Relaxed structures: Fd-3m Si(111) on P-3m1 Nd2O3(0001)

1 cell of Si(111) on 1 of Nd2O3(0001), with [01-1] along [11-20]; the film is strained by +0.0% and +0.0% in the plane and +0.1% along its normal. The learned potential PET-MAD placed the film on the substrate, for up to three pairs of terminations. DFT then relaxed up to 6 Å on each side of the interface, with the rest of the substrate held and the rest of the film rigid, and the same atoms of each slab alone.

The interface (HNd8O12Si16), relaxed in r2SCAN+rVV10:
37
Lattice="3.8412 0 0 -1.9206 3.3266 0 0 0 64" pbc="T T F"
O 0 2.216 7.58
Nd 1.919 1.106 8.262
O 0.003 0.006 9.831
Nd -0.002 2.217 11.364
O 1.922 1.11 12.059
O 0 2.218 13.87
Nd 1.921 1.109 14.512
O 0 0 15.989
Nd 0 2.218 17.467
O 1.921 1.109 18.109
O 0 2.218 19.853
Nd 1.921 1.109 20.495
O 0 0 21.973
Nd 0 2.218 23.45
O 1.921 1.109 24.093
O 0 2.217 25.856
Nd 1.924 1.106 26.501
O 3.834 0.002 28.087
Nd 0 2.216 29.429
O 1.93 1.101 30.393
Si 1.918 1.105 32.098
Si -0.005 2.215 32.789
Si -0.011 2.22 35.152
Si 3.827 0.004 35.92
Si 3.82 0.007 38.275
Si 1.899 1.116 39.059
Si 1.899 1.116 41.413
Si -0.021 2.224 42.197
Si -0.021 2.224 44.551
Si 3.82 0.007 45.335
Si 3.82 0.007 47.688
Si 1.899 1.116 48.473
Si 1.901 1.126 50.82
Si -0.02 2.235 51.599
Si -0.02 2.233 53.948
Si 3.821 0.017 54.704
H 3.821 0.02 56.197

The strained slab of Fd-3m Si(111) alone (HSi16), relaxed in r2SCAN+rVV10:
17
Lattice="3.8412 0 0 -1.9206 3.3266 0 0 0 38.4" pbc="T T F"
Si 1.916 1.097 7.191
Si -0.007 2.207 7.801
Si -0.017 2.211 10.178
Si 1.902 3.321 10.952
Si 1.904 3.317 13.314
Si 1.904 1.099 14.098
Si 1.904 1.099 16.452
Si -0.017 2.208 17.236
Si -0.017 2.208 19.59
Si 1.904 3.317 20.374
Si 1.904 3.317 22.728
Si 1.904 1.099 23.512
Si 1.906 1.109 25.859
Si -0.015 2.218 26.638
Si -0.015 2.216 28.987
Si 3.826 0 29.743
H 3.825 0.004 31.236
